Relaxed surfaces of Sc2Ir3Al9 (C2/c)

Miller indices refer to the conventional cell with roughly a = 12.9 Å, b = 7.4 Å, c = 10.2 Å, beta = 114.7°. A slab's termination, or an adsorbate's site, needn't be the most stable one. Unless it was free, the lattice is the bulk crystal's, which may come from another functional.

A (001) slab (36 Al, 12 Ir and 8 Sc atoms), relaxed in r2SCAN with the first 28 atoms held:
56
Lattice="7.4276 0 0 -3.7138 6.4484 0 0 0 31.8637" pbc="T T F"
Al 4.698 1.066 12.109
Al 2.324 2.442 12.091
Sc -0.619 3.243 12.106
Sc 3.095 5.338 12.111
Al -1.39 6.139 12.126
Al 0.608 1.074 13.726
Al 4.34 3.227 13.742
Al 0.63 5.366 13.871
Ir 5.634 1.11 14.429
Ir 1.857 3.224 14.429
Ir -1.92 5.338 14.429
Al 3.084 1.082 14.987
Al -0.626 3.221 15.116
Al 3.106 5.374 15.132
Al 5.103 0.31 16.732
Sc 0.619 1.111 16.747
Al -0.984 5.382 16.75
Sc 4.333 3.205 16.752
Al 1.39 4.006 16.767
Al 3.087 1.095 18.383
Al 3.106 5.391 18.367
Al -0.63 3.234 18.512
Ir 5.571 1.092 19.07
Ir 1.92 3.206 19.07
Ir -1.92 5.427 19.07
Al 0.63 5.398 19.628
Al 0.626 1.089 19.757
Al 4.321 3.242 19.773
Al -2.313 4.57 7.32
Al 5.1 1.815 7.405
Al 2.733 3.18 7.403
Sc 0.696 1.017 7.569
Sc 0.541 5.408 7.563
Al -0.651 3.202 9.106
Al 3.102 5.326 9.108
Al 3.103 1.082 9.351
Ir 5.636 1.006 9.804
Ir 1.775 3.239 9.808
Ir -1.852 5.371 9.797
Al 4.349 3.23 10.331
Al 0.593 1.054 10.526
Al 0.63 5.341 10.507
Sc 3.125 1.073 21.407
Al 6.035 1.893 21.401
Al 0.979 3.263 21.384
Al -1.391 4.633 21.382
Sc 3.076 5.418 21.406
Al 0.624 1.105 23.22
Al 4.339 3.251 23.207
Al 0.618 5.388 23.268
Ir 5.545 1.05 23.617
Ir 1.915 3.247 23.619
Ir -1.883 5.444 23.613
Al -0.622 3.24 24.16
Al 3.097 1.103 24.385
Al 3.103 5.399 24.384
